Relaxed point defects in AsP2B3 (Cc)

Each is one defect in a periodic cell, named by the atoms that it adds and removes. Nearby atoms may have rearranged, and its site needn't be the most stable one. Unless it was free, the lattice is the bulk crystal's, which may come from another functional.

One interstitial P atom (As12B36P25, charge +2, atomic moments summing to 0.6 μB), loosely relaxed in r2SCAN:
73
Lattice="0 -9.795 0 -6.5985 -4.8975 -5.3335 3.7643 0 -10.6595" pbc="T T T"
P -2.316 -5.385 -14.777
P -3.777 -12.237 -13.311
As -0.947 -10.628 -13.332
P -3.768 -9.026 -13.317
P -0.935 -7.367 -13.31
P -0.877 -4.036 -13.254
B -1.918 -8.932 -12.701
B 0.963 -4.022 -12.685
B -1.916 -12.305 -12.624
B 1.005 -10.622 -12.643
B 0.914 -7.428 -12.631
B -1.797 -5.714 -12.607
P -1.903 -12.28 -10.651
P -4.704 -10.624 -10.66
P 0.885 -10.627 -10.672
As -1.892 -8.984 -10.659
P 0.913 -7.372 -10.656
As -4.721 -13.875 -10.638
P -1.893 -5.723 -10.619
As 0.929 -4.096 -10.65
B 2.661 -1.179 -10.065
B -2.857 -10.693 -10.045
B 0.06 -8.99 -9.957
B -2.867 -7.299 -9.971
B -0.043 -5.796 -10.032
B 2.865 -4.168 -9.952
B -2.773 -4.098 -9.964
B -0.055 -2.412 -9.967
B 2.743 -7.187 -9.942
P -5.647 -12.223 -8.025
As -2.83 -10.635 -8.003
P -5.647 -9.015 -8.004
P -0.029 -8.989 -7.988
P -2.841 -7.343 -7.994
As -5.658 -5.754 -7.986
As -0.011 -5.745 -7.988
P -2.83 -4.102 -7.997
P -0.036 -2.458 -7.988
As 2.675 -0.861 -7.828
B -3.802 -8.931 -7.384
B 1.803 -8.887 -7.359
B -0.986 -4.04 -7.376
B -3.799 -12.323 -7.323
B -0.885 -10.622 -7.298
B -0.993 -7.425 -7.306
B -3.705 -5.72 -7.322
B 1.944 -5.732 -7.29
B 1.793 -2.617 -7.272
P -3.729 -12.227 -5.353
P -3.704 -5.743 -5.361
P -6.591 -10.607 -5.331
P -0.925 -10.618 -5.326
As -3.761 -9.001 -5.345
P -0.941 -7.387 -5.332
As -0.936 -4.086 -5.332
P 1.871 -2.505 -5.298
B -4.738 -10.692 -4.716
B 0.913 -7.285 -4.655
B -1.881 -5.8 -4.71
B 0.917 -0.903 -4.705
B -1.817 -9.002 -4.646
B -4.76 -7.29 -4.649
B -4.534 -4.065 -4.631
B 1.005 -4.118 -4.634
B -1.89 -2.386 -4.647
P -1.899 -8.998 -2.679
As -1.875 -5.745 -2.666
P -1.881 -2.44 -2.671
B -0.037 -8.923 -2.129
B 0.067 -5.725 -1.973
B -0.036 -2.559 -2.004
As 0.033 -8.635 -0.14
P -0.029 -2.657 -0.05

One interstitial As atom (As13B36P24, charge +1), loosely relaxed in r2SCAN:
73
Lattice="0 -9.795 0 -6.5985 -4.8975 -5.3335 3.7643 0 -10.6595" pbc="T T T"
P -3.784 -12.22 -13.275
As -0.934 -10.613 -13.312
P -0.943 -7.325 -13.315
As -3.759 -5.713 -13.341
P -0.934 -4.083 -13.327
B -1.929 -8.894 -12.712
B 0.909 -3.991 -12.706
B -1.914 -12.304 -12.645
B 1.018 -10.601 -12.618
B 0.911 -7.431 -12.622
B -1.815 -5.703 -12.636
As -4.687 -13.91 -10.708
P -1.933 -12.226 -10.659
P 0.932 -10.575 -10.651
As -1.923 -8.977 -10.662
P -1.905 -5.707 -10.663
As 0.741 -3.909 -10.652
P 0.835 -7.426 -10.641
P -4.726 -7.34 -10.626
P 3.75 -2.452 -10.629
P 2.522 -5.478 -10.482
B -2.898 -10.672 -10.051
B -0.003 -9.016 -9.957
B -2.87 -7.276 -9.972
B -0.074 -5.772 -10.034
B -2.759 -4.083 -9.979
B 2.8 -0.851 -10.048
B 2.637 -7.33 -9.871
B -0.134 -2.252 -9.934
B 2.663 -3.807 -9.733
P -5.574 -12.334 -8.179
As -2.816 -10.63 -8.004
P -5.605 -8.99 -8.036
P -0.002 -8.989 -7.988
P -2.815 -7.327 -7.998
As -5.648 -5.757 -7.972
As 0.002 -5.722 -7.992
P -2.792 -4.107 -8.004
P -0.02 -2.397 -7.965
P 2.773 -4.001 -7.861
B -3.77 -8.918 -7.391
B 1.86 -8.93 -7.394
B -0.952 -4.015 -7.378
B -3.753 -12.343 -7.335
B -0.88 -10.595 -7.276
B -0.967 -7.416 -7.312
B -3.692 -5.72 -7.298
B 1.943 -5.685 -7.283
B 1.826 -2.449 -7.233
As -5.941 -10.961 -5.727
As -6.544 -13.822 -5.358
P -3.594 -12.337 -5.322
P -0.908 -10.611 -5.307
As -3.68 -8.926 -5.345
P -0.917 -7.374 -5.342
P -3.745 -5.73 -5.325
P 1.884 -5.719 -5.335
As -0.894 -4.104 -5.329
B 0.957 -7.34 -4.756
B -1.895 -5.8 -4.706
B 1.034 -4.095 -4.659
B 0.924 -0.879 -4.679
B -4.38 -10.707 -4.645
B -1.767 -8.977 -4.624
B -4.738 -7.295 -4.628
B -4.595 -4.09 -4.631
B -1.801 -2.425 -4.627
P -1.867 -8.983 -2.655
P -1.87 -2.435 -2.65
As -1.862 -5.736 -2.64
B 0.197 -5.825 -2.315
B -0.003 -8.927 -2.081
B -0.032 -2.565 -1.951

One interstitial As atom (As13B36P24, charge +3), loosely relaxed in r2SCAN:
73
Lattice="0 -9.795 0 -6.5985 -4.8975 -5.3335 3.7643 0 -10.6595" pbc="T T T"
P -2.829 -7.333 -15.968
As -2.761 -13.956 -15.888
As -2.755 -10.48 -15.868
P -3.774 -12.212 -13.26
As -0.934 -10.602 -13.286
P -3.769 -8.942 -13.278
P -0.983 -7.295 -13.32
As -3.769 -5.712 -13.296
P -0.941 -4.059 -13.29
B -1.908 -8.889 -12.686
B 0.895 -3.935 -12.668
B -1.913 -12.291 -12.615
B 1.005 -10.616 -12.594
B 0.887 -7.414 -12.617
B -1.818 -5.68 -12.609
As -4.696 -13.856 -10.657
P -4.691 -10.584 -10.657
P -1.888 -12.242 -10.638
P 0.946 -10.598 -10.629
As -1.902 -8.953 -10.64
P 0.824 -7.366 -10.564
P -4.708 -7.342 -10.64
P -1.889 -5.685 -10.638
As 0.928 -4.039 -10.63
B -2.853 -10.664 -10.032
B -2.856 -7.256 -9.956
B -0.051 -5.738 -10.008
B -2.757 -4.063 -9.954
B -0.038 -2.36 -9.95
B 2.785 -0.902 -10.004
B 0.029 -9.006 -9.926
B 2.759 -7.314 -9.917
B 2.839 -3.962 -9.891
P -5.523 -12.227 -8.08
As -2.806 -10.597 -7.989
P 0.005 -8.974 -7.961
P -5.62 -8.925 -8.008
P -2.816 -7.309 -7.983
As -5.622 -5.758 -8.006
As 0.005 -5.706 -7.966
P -2.796 -4.073 -7.986
P 0.008 -2.408 -7.974
B -3.78 -8.895 -7.369
B 1.858 -8.901 -7.362
B -0.952 -3.992 -7.373
B -3.737 -12.294 -7.283
B -0.866 -10.592 -7.286
B -0.964 -7.4 -7.298
B -3.689 -5.687 -7.297
B 1.954 -5.681 -7.291
B 1.852 -2.49 -7.273
P -3.729 -12.25 -5.308
P -0.919 -10.601 -5.32
As -3.743 -8.932 -5.325
P -0.925 -7.355 -5.328
P -3.754 -5.697 -5.335
As -0.915 -4.042 -5.336
B -1.897 -5.763 -4.779
B -4.601 -10.655 -4.654
B -1.795 -8.972 -4.66
B 0.937 -7.262 -4.691
B 0.921 -0.864 -4.703
B -4.732 -7.254 -4.632
B -4.581 -4.07 -4.598
B 1.02 -4.067 -4.637
B -1.885 -2.368 -4.627
As -1.957 -5.583 -2.774
P -1.926 -9.054 -2.717
P -1.873 -2.403 -2.649
B -0.009 -8.906 -2.041
B 0.09 -5.69 -2.037
B -0.032 -2.509 -1.951
P -0.918 -7.274 -1.347

One interstitial As atom (As13B36P24, charge -1), loosely relaxed in r2SCAN:
73
Lattice="0 -9.795 0 -6.5985 -4.8975 -5.3335 3.7643 0 -10.6595" pbc="T T T"
As -0.954 -10.612 -13.351
P -0.933 -7.319 -13.314
P -0.927 -4.081 -13.326
B -1.924 -8.897 -12.713
B 0.918 -3.991 -12.687
B -1.931 -12.314 -12.645
B 0.999 -10.601 -12.626
B 0.922 -7.423 -12.604
B -1.817 -5.7 -12.639
P -1.933 -12.231 -10.66
P 0.929 -10.602 -10.651
As -1.938 -8.988 -10.661
P -1.901 -5.7 -10.663
As 3.752 -8.904 -10.644
P 0.812 -7.436 -10.613
As 0.798 -3.96 -10.631
P 3.746 -2.492 -10.634
P 2.66 -5.631 -10.461
B -2.903 -10.678 -10.054
B 2.804 -0.889 -10.066
B -0.025 -9.036 -9.962
B -2.87 -7.266 -9.981
B -0.075 -5.773 -10.028
B -2.772 -4.082 -9.981
B -0.13 -2.297 -9.95
B 2.542 -7.397 -9.758
B 2.695 -3.902 -9.784
P -5.593 -12.28 -8.163
P -5.587 -8.926 -8.089
As -2.821 -10.616 -8.003
P -0.01 -9.002 -7.986
P -2.812 -7.311 -8.002
As -5.667 -5.727 -7.961
As 0.003 -5.72 -7.987
P -2.794 -4.092 -8.005
P -0.016 -2.403 -7.977
As 2.834 -0.832 -8.025
P 2.775 -7.366 -7.88
P 2.789 -4.027 -7.896
B 1.846 -8.967 -7.352
B -3.765 -8.889 -7.392
B -0.953 -4.011 -7.372
B -3.754 -12.326 -7.336
B -0.885 -10.602 -7.275
B -0.965 -7.412 -7.307
B -3.699 -5.702 -7.297
B 1.943 -5.695 -7.267
B 1.839 -2.462 -7.263
As -5.855 -11.114 -5.854
As 1.89 -9.018 -5.352
P -3.614 -12.299 -5.316
P -0.916 -10.605 -5.301
As -3.674 -8.9 -5.333
P -0.91 -7.358 -5.333
P -3.752 -5.702 -5.318
P 1.881 -5.705 -5.327
As -0.889 -4.09 -5.323
P 1.878 -2.426 -5.324
B -4.386 -10.641 -4.688
B 0.955 -7.326 -4.749
B -1.896 -5.784 -4.692
B 1.054 -4.053 -4.686
B 0.914 -0.882 -4.668
B -1.759 -8.952 -4.628
B -4.738 -7.275 -4.632
B -4.624 -4.066 -4.634
B -1.811 -2.423 -4.626
P -1.872 -8.976 -2.656
P -1.87 -2.43 -2.65
As -1.825 -5.718 -2.609
B 0.243 -5.698 -2.356
B -0.019 -8.889 -2.054
B -0.025 -2.542 -1.957

One interstitial As atom (As13B36P24, charge -3), loosely relaxed in r2SCAN:
73
Lattice="0 -9.795 0 -6.5985 -4.8975 -5.3335 3.7643 0 -10.6595" pbc="T T T"
As -0.963 -10.606 -13.334
P -3.765 -8.983 -13.329
P -0.942 -7.25 -13.348
B -1.902 -8.88 -12.747
B 1.015 -10.578 -12.636
B 0.926 -7.496 -12.638
P -1.224 -3.903 -12.582
B -2.129 -12.1 -12.548
B -1.936 -5.743 -12.501
B 0.659 -3.604 -12.513
P 0.958 -10.625 -10.66
As -1.871 -8.973 -10.698
P 0.949 -7.395 -10.675
P -1.946 -12.213 -10.599
P -1.922 -5.778 -10.592
As 0.952 -4.093 -10.624
B -0.035 -5.819 -10.052
B -2.871 -10.634 -10.009
B 0.077 -9.012 -9.978
B -2.867 -7.352 -9.968
B 2.803 -7.294 -9.977
B -2.762 -4.095 -9.968
B 2.902 -4.113 -9.954
B -0.047 -2.378 -9.951
B 2.81 -0.904 -10.037
P -5.598 -12.259 -8.003
As -2.841 -10.616 -8.001
P -5.653 -8.997 -7.991
P 0.002 -9.014 -8.013
P -2.825 -7.408 -8.037
P 2.736 -7.278 -7.989
As -0.029 -5.741 -7.998
P -2.807 -4.118 -8.025
P -0.042 -2.432 -7.992
As 2.79 -0.838 -7.98
B -3.672 -5.8 -7.455
B -3.748 -12.338 -7.372
B -3.813 -8.927 -7.363
B 1.833 -8.908 -7.384
B -0.966 -7.472 -7.353
B -0.989 -4.034 -7.397
B -0.889 -10.616 -7.306
B 1.893 -5.686 -7.307
B 1.829 -2.529 -7.31
P -3.743 -5.82 -5.572
P -3.739 -12.27 -5.419
P -0.918 -7.435 -5.391
As -6.561 -13.886 -5.336
P -6.574 -10.631 -5.321
P -0.942 -10.626 -5.336
As -3.779 -8.995 -5.325
As 1.882 -8.985 -5.34
P 1.881 -5.714 -5.326
As -0.958 -4.098 -5.336
P 1.874 -2.505 -5.327
B -4.528 -4.143 -4.961
B -1.876 -5.862 -4.83
B -4.731 -10.73 -4.719
B -4.756 -7.288 -4.699
B 0.928 -7.305 -4.652
B 0.898 -0.916 -4.746
B -1.817 -9.018 -4.645
B 0.995 -4.113 -4.631
B -1.929 -2.392 -4.649
As -3.588 -4.811 -3.333
As -1.584 -6.11 -2.763
P -1.873 -9.002 -2.662
P -1.934 -2.356 -2.653
As 0.928 -0.874 -2.705
B -0.023 -8.927 -2.056
B -0.064 -2.543 -1.987
B 0.207 -5.768 -1.946
P -0.01 -2.494 -0.007

One interstitial As atom (As13B36P24, charge +2, atomic moments summing to 0.5 μB), loosely relaxed in r2SCAN:
73
Lattice="0 -9.795 0 -6.5985 -4.8975 -5.3335 3.7643 0 -10.6595" pbc="T T T"
P -2.831 -7.336 -15.96
As -2.799 -13.892 -15.903
As -2.801 -10.552 -15.899
P -3.78 -12.213 -13.263
As -0.947 -10.609 -13.289
P -3.767 -8.949 -13.281
P -0.983 -7.295 -13.322
As -3.767 -5.712 -13.296
P -0.953 -4.05 -13.291
B -1.909 -8.892 -12.682
B -1.928 -12.291 -12.604
B 0.988 -10.629 -12.579
B -1.818 -5.677 -12.602
B 0.87 -3.898 -12.65
B 0.818 -7.417 -12.529
As -4.695 -13.864 -10.65
P -1.883 -12.241 -10.631
P -4.687 -10.582 -10.648
P 0.953 -10.592 -10.612
As -1.888 -8.952 -10.634
P -4.703 -7.344 -10.642
P -1.877 -5.687 -10.628
As 0.935 -4.041 -10.614
P 0.874 -7.365 -10.537
B -2.849 -10.66 -10.025
B -2.85 -7.258 -9.951
B -0.041 -5.75 -9.993
B 2.805 -0.88 -10.004
B 0.036 -8.992 -9.909
B 2.76 -7.316 -9.898
B -2.753 -4.066 -9.949
B 2.86 -3.987 -9.898
B -0.032 -2.358 -9.943
P -5.484 -12.22 -8.063
As -2.796 -10.594 -7.982
P -5.619 -8.921 -8.009
P -2.808 -7.308 -7.974
As -5.62 -5.768 -8.005
As 0.011 -5.705 -7.953
P -2.785 -4.076 -7.982
P 0.012 -2.408 -7.97
P 0.011 -8.976 -7.947
B -3.776 -8.892 -7.365
B -0.947 -3.992 -7.369
B -3.706 -12.297 -7.274
B -0.86 -10.594 -7.279
B 1.863 -8.902 -7.346
B -0.956 -7.4 -7.278
B -3.686 -5.689 -7.295
B 1.957 -5.685 -7.277
B 1.861 -2.493 -7.273
P -3.732 -12.252 -5.298
P -0.921 -10.607 -5.319
As -3.755 -8.942 -5.323
P -0.923 -7.352 -5.297
P -3.767 -5.688 -5.337
As -0.913 -4.033 -5.337
B -1.911 -5.749 -4.781
B -4.633 -10.658 -4.66
B -1.804 -8.98 -4.663
B 0.949 -7.266 -4.667
B 0.922 -0.872 -4.701
B -4.73 -7.255 -4.635
B -4.61 -4.069 -4.601
B 1.025 -4.063 -4.633
B -1.89 -2.366 -4.615
As -1.954 -5.49 -2.8
P -1.919 -9.108 -2.737
P -1.878 -2.394 -2.637
B 0.037 -8.944 -2
B 0.124 -5.663 -1.999
P -1.013 -7.303 -1.865
B -0.03 -2.508 -1.943

One interstitial B atom (As12B37P24, charge +1), loosely relaxed in r2SCAN:
73
Lattice="0 -9.795 0 -6.5985 -4.8975 -5.3335 3.7643 0 -10.6595" pbc="T T T"
P -2.837 -10.571 -15.974
As -0.958 -10.605 -13.327
P -0.988 -7.295 -13.315
P -0.966 -4.064 -13.329
B -1.93 -8.895 -12.707
B 0.887 -3.985 -12.71
B -1.935 -12.297 -12.638
B 1.001 -10.61 -12.638
B 0.846 -7.358 -12.603
B -1.849 -5.683 -12.633
As -4.695 -13.888 -10.682
P -1.901 -12.26 -10.659
P 0.936 -10.595 -10.661
As -1.902 -8.966 -10.66
P -4.713 -7.375 -10.665
P -1.89 -5.705 -10.658
As 0.923 -4.056 -10.663
P 3.752 -2.458 -10.657
P 0.911 -7.342 -10.632
B 2.79 -0.864 -10.066
B -2.877 -10.683 -10.039
B 0.05 -8.978 -9.966
B -2.86 -7.276 -9.97
B 2.773 -7.243 -9.974
B -0.046 -5.767 -10.033
B -2.76 -4.089 -9.968
B 2.871 -4.065 -9.956
B -0.043 -2.372 -9.981
As -2.84 -10.623 -7.995
P -5.652 -8.964 -7.979
P 0.002 -8.998 -7.991
P -2.827 -7.329 -7.984
P 2.809 -7.316 -7.99
As -5.631 -5.781 -8.008
As -0.017 -5.722 -7.983
P -2.83 -4.095 -7.998
P 2.817 -4.08 -7.983
P -0.009 -2.432 -8.002
As 2.812 -0.816 -8.011
B -3.791 -8.907 -7.363
B 1.853 -8.913 -7.393
B -0.982 -4.008 -7.375
B -3.801 -12.326 -7.312
B -0.882 -10.622 -7.312
B -0.968 -7.436 -7.311
B -3.695 -5.717 -7.299
B 1.929 -5.706 -7.292
B 1.845 -2.513 -7.312
P -3.789 -12.248 -5.334
P -0.927 -10.647 -5.347
As -3.765 -8.928 -5.309
P -0.995 -7.272 -5.312
P -3.794 -5.679 -5.33
P 1.866 -5.701 -5.314
As -0.956 -4.045 -5.326
B -4.736 -10.654 -4.712
B -1.954 -5.715 -4.699
B -4.679 -4.061 -4.656
B 0.923 -0.905 -4.723
B -1.743 -9.028 -4.63
B 0.919 -7.33 -4.647
B -4.758 -7.243 -4.634
B 0.994 -4.081 -4.623
B -1.929 -2.378 -4.649
B -0.475 -8.201 -3.661
As -1.909 -5.695 -2.654
P -1.89 -2.422 -2.671
P -1.971 -8.907 -2.615
P 0.908 -7.238 -2.633
B -0.008 -8.967 -2.132
B -0.037 -2.524 -1.974
B 0.04 -5.652 -1.946
As -0.031 -8.928 -0.033

P in place of one B atom (As12B35P25, charge +2), loosely relaxed in r2SCAN:
72
Lattice="0 -9.795 0 -6.5985 -4.8975 -5.3335 3.7643 0 -10.6595" pbc="T T T"
As -0.948 -10.627 -13.326
P -0.939 -4.084 -13.322
P -0.952 -7.331 -13.139
B -1.936 -8.937 -12.693
B 0.909 -4.013 -12.713
B -1.924 -12.314 -12.643
B 0.998 -10.605 -12.635
B 0.938 -7.415 -12.615
B -1.845 -5.684 -12.612
P -1.894 -12.264 -10.666
P -4.71 -10.609 -10.665
P 0.919 -10.599 -10.66
As 0.911 -4.072 -10.666
P 3.582 -2.483 -10.722
As -1.896 -8.969 -10.641
P 0.942 -7.367 -10.638
P -1.89 -5.701 -10.642
B -2.863 -10.684 -10.055
B 0.055 -8.98 -9.964
B -2.866 -7.274 -9.978
B 2.797 -7.281 -9.964
B -0.036 -5.785 -10.04
B -2.77 -4.078 -9.977
B 2.859 -4.116 -9.959
B -0.043 -2.376 -9.974
B 2.764 -0.862 -10.039
As -2.822 -10.635 -8.013
P 0.003 -8.984 -7.993
P -2.821 -7.324 -8.004
P 2.822 -7.328 -7.99
As -0.003 -5.724 -7.997
P -2.818 -4.072 -8.012
P 2.816 -4.087 -7.986
P -0.006 -2.428 -7.997
As 2.81 -0.833 -7.991
B -3.799 -8.91 -7.425
B 1.854 -8.91 -7.381
B -0.97 -4.012 -7.388
B -3.809 -12.312 -7.317
B -0.875 -10.604 -7.307
B -0.971 -7.414 -7.312
B -3.701 -5.7 -7.348
B 1.945 -5.712 -7.304
B 1.844 -2.519 -7.306
As -3.68 -9.114 -5.406
P -3.667 -5.574 -5.396
P -3.773 -12.266 -5.341
P -0.921 -10.616 -5.334
As 1.884 -8.968 -5.335
P -0.931 -7.366 -5.339
As -0.928 -4.055 -5.343
P 1.882 -2.471 -5.329
B -4.759 -10.707 -4.711
B -1.873 -5.777 -4.709
B -1.919 -2.377 -4.653
B 0.924 -0.887 -4.718
B -1.779 -8.985 -4.629
P -4.746 -7.283 -4.648
B 0.917 -7.278 -4.647
B -4.658 -4.065 -4.636
B 1.013 -4.088 -4.642
P -1.878 -8.99 -2.659
P 0.938 -7.327 -2.671
As -1.885 -5.718 -2.664
P 0.939 -4.094 -2.674
P -1.906 -2.427 -2.682
As 0.936 -0.822 -2.675
B -0.025 -8.909 -2.054
B 0.065 -5.713 -1.977
B -0.045 -2.52 -2.018
As -0.004 -8.968 -0.012
P -0.002 -5.717 -0.007

P in place of one B atom (As12B35P25, charge +1, atomic moments summing to 0.4 μB), loosely relaxed in r2SCAN:
72
Lattice="0 -9.795 0 -6.5985 -4.8975 -5.3335 3.7643 0 -10.6595" pbc="T T T"
As -0.949 -10.621 -13.33
P -0.942 -4.084 -13.326
P -0.957 -7.319 -13.147
B -1.933 -8.931 -12.697
B 0.907 -4.011 -12.712
B -1.918 -12.312 -12.645
B 0.997 -10.601 -12.636
B 0.932 -7.416 -12.621
B -1.845 -5.682 -12.613
P -1.893 -12.264 -10.671
P -4.71 -10.61 -10.664
P 0.911 -10.591 -10.661
P -4.71 -7.37 -10.657
As 0.914 -4.071 -10.665
P 3.563 -2.458 -10.717
As -1.898 -8.968 -10.647
P 0.939 -7.364 -10.642
P -1.894 -5.698 -10.641
B -2.86 -10.689 -10.06
B 0.047 -8.973 -9.967
B -2.864 -7.273 -9.973
B 2.796 -7.273 -9.969
B -0.04 -5.786 -10.042
B -2.773 -4.074 -9.973
B 2.862 -4.106 -9.961
B -0.043 -2.374 -9.976
B 2.754 -0.854 -10.04
As -2.823 -10.639 -8.016
P -5.654 -8.987 -7.999
P 0.002 -8.984 -7.994
P -2.83 -7.326 -7.999
P 2.823 -7.324 -7.991
As -0.007 -5.726 -7.997
P -2.823 -4.073 -8.011
P 2.819 -4.084 -7.989
P -0.004 -2.427 -7.997
As 2.81 -0.826 -7.993
B -3.792 -8.923 -7.425
B 1.85 -8.907 -7.38
B -0.973 -4.012 -7.385
B -3.809 -12.313 -7.314
B -0.875 -10.606 -7.306
B -0.975 -7.417 -7.312
B -3.702 -5.702 -7.341
B 1.943 -5.708 -7.303
B 1.846 -2.516 -7.304
As -3.631 -9.19 -5.425
P -3.679 -5.566 -5.386
P -3.775 -12.267 -5.338
P -6.595 -10.607 -5.337
P -0.912 -10.621 -5.332
As 1.882 -8.968 -5.333
P -0.938 -7.37 -5.336
As -0.926 -4.059 -5.338
B -4.75 -10.717 -4.714
P -4.748 -7.28 -4.655
B -1.882 -5.778 -4.711
B -1.919 -2.378 -4.652
B 0.933 -0.896 -4.716
B -1.764 -9.001 -4.632
B 0.912 -7.278 -4.646
B -4.654 -4.071 -4.638
B 1.017 -4.087 -4.637
P -1.878 -8.985 -2.663
P 0.937 -7.327 -2.669
As -1.886 -5.721 -2.667
P -1.904 -2.426 -2.678
As 0.939 -0.827 -2.671
B -0.028 -8.908 -2.052
B 0.065 -5.71 -1.975
B -0.047 -2.519 -2.01
As -0.003 -8.964 -0.008

As in place of one B atom (As13B35P24, charge +2), loosely relaxed in r2SCAN:
72
Lattice="0 -9.795 0 -6.5985 -4.8975 -5.3335 3.7643 0 -10.6595" pbc="T T T"
P -3.772 -12.226 -13.321
As -0.948 -10.624 -13.329
P -0.937 -4.086 -13.324
P -0.95 -7.334 -13.074
B -1.939 -8.94 -12.676
B 0.908 -4.013 -12.715
B -1.921 -12.313 -12.645
B 0.996 -10.604 -12.636
B 0.944 -7.416 -12.599
B -1.847 -5.681 -12.598
P -1.893 -12.264 -10.67
P -4.709 -10.609 -10.666
P 0.907 -10.593 -10.66
P -4.712 -7.369 -10.66
As 0.901 -4.078 -10.666
P 3.52 -2.489 -10.746
As -1.902 -8.973 -10.63
P 0.948 -7.367 -10.628
P -1.895 -5.696 -10.633
B -2.863 -10.689 -10.055
B 0.05 -8.978 -9.961
B -2.867 -7.273 -9.974
B 2.802 -7.283 -9.959
B -0.041 -5.787 -10.037
B -2.769 -4.072 -9.977
B 2.844 -4.122 -9.961
B -0.045 -2.376 -9.975
B 2.748 -0.859 -10.043
As -2.821 -10.64 -8.018
P 0.004 -8.984 -7.992
P -2.82 -7.323 -8.002
As -0.002 -5.723 -7.995
P -2.816 -4.065 -8.02
P 2.816 -4.085 -7.985
P -0.004 -2.427 -7.998
As 2.811 -0.835 -7.992
B -3.795 -8.916 -7.432
B 1.857 -8.911 -7.381
B -3.694 -5.69 -7.358
B -0.969 -4.01 -7.389
B -3.812 -12.312 -7.318
B -0.873 -10.605 -7.307
B -0.97 -7.414 -7.312
B 1.947 -5.711 -7.304
B 1.845 -2.519 -7.304
As -3.652 -9.153 -5.424
P -3.634 -5.53 -5.418
P -3.778 -12.264 -5.343
P -0.911 -10.618 -5.333
As 1.884 -8.968 -5.335
P -0.93 -7.365 -5.34
As -0.918 -4.049 -5.343
B -4.757 -10.711 -4.715
B -1.861 -5.768 -4.712
B -1.921 -2.375 -4.659
B 0.93 -0.89 -4.716
B -1.768 -8.99 -4.63
As -4.75 -7.287 -4.647
B 0.917 -7.278 -4.648
B -4.652 -4.058 -4.64
B 1.019 -4.086 -4.642
P -1.879 -8.991 -2.659
P 0.937 -7.328 -2.673
As -1.886 -5.719 -2.665
P 0.939 -4.095 -2.674
P -1.912 -2.426 -2.693
As 0.937 -0.823 -2.673
B -0.026 -8.91 -2.056
B 0.064 -5.714 -1.979
B -0.058 -2.522 -2.029
As -0.003 -8.972 -0.014
P -0.003 -5.717 -0.009

As in place of one B atom (As13B35P24, charge +1, atomic moments summing to 0.4 μB), loosely relaxed in r2SCAN:
72
Lattice="0 -9.795 0 -6.5985 -4.8975 -5.3335 3.7643 0 -10.6595" pbc="T T T"
P -3.767 -12.225 -13.321
As -0.951 -10.616 -13.333
P -0.94 -4.088 -13.328
P -0.946 -7.33 -13.027
B -1.939 -8.937 -12.671
B 0.907 -4.013 -12.715
B -1.911 -12.313 -12.648
B 0.995 -10.602 -12.639
B 0.946 -7.415 -12.591
B -1.846 -5.679 -12.593
P 3.472 -2.477 -10.766
As -4.713 -13.865 -10.668
P -1.891 -12.265 -10.674
P -4.708 -10.611 -10.665
P 0.905 -10.589 -10.661
P -4.706 -7.368 -10.659
As 0.898 -4.083 -10.665
As -1.908 -8.977 -10.632
P 0.951 -7.366 -10.624
P -1.898 -5.695 -10.633
B -2.863 -10.7 -10.055
B 0.043 -8.974 -9.963
B -2.864 -7.274 -9.973
B 2.806 -7.279 -9.957
B -0.046 -5.792 -10.04
B -2.769 -4.067 -9.974
B 2.838 -4.116 -9.965
B -0.043 -2.376 -9.977
B 2.742 -0.856 -10.047
As -2.824 -10.645 -8.023
P 0.004 -8.985 -7.992
P -2.827 -7.324 -8.002
As -0.003 -5.724 -7.997
P -2.819 -4.065 -8.021
P 2.819 -4.085 -7.989
P -0.002 -2.427 -7.998
As 2.816 -0.831 -7.997
B -3.79 -8.924 -7.433
B 1.856 -8.911 -7.381
B -3.692 -5.687 -7.356
B -0.969 -4.01 -7.387
B -3.814 -12.314 -7.316
B -0.875 -10.606 -7.306
B -0.971 -7.415 -7.314
B 1.947 -5.71 -7.304
B 1.848 -2.517 -7.305
As -3.631 -9.183 -5.435
P -3.626 -5.515 -5.421
P -3.784 -12.266 -5.34
P -0.908 -10.619 -5.331
P -0.936 -7.367 -5.338
As -0.911 -4.05 -5.34
B -4.752 -10.709 -4.717
B -1.861 -5.764 -4.715
B -1.927 -2.375 -4.664
B 0.935 -0.894 -4.718
B -1.765 -8.997 -4.633
As -4.752 -7.298 -4.643
B 0.914 -7.279 -4.649
B -4.646 -4.064 -4.644
B 1.026 -4.083 -4.642
P -1.878 -8.985 -2.661
P 0.935 -7.328 -2.672
As -1.886 -5.721 -2.667
P 0.944 -4.091 -2.671
P -1.914 -2.426 -2.697
As 0.942 -0.828 -2.673
B -0.027 -8.911 -2.054
B 0.064 -5.711 -1.978
B -0.066 -2.521 -2.034
As 0 -8.97 -0.008
P 0 -5.711 -0.004
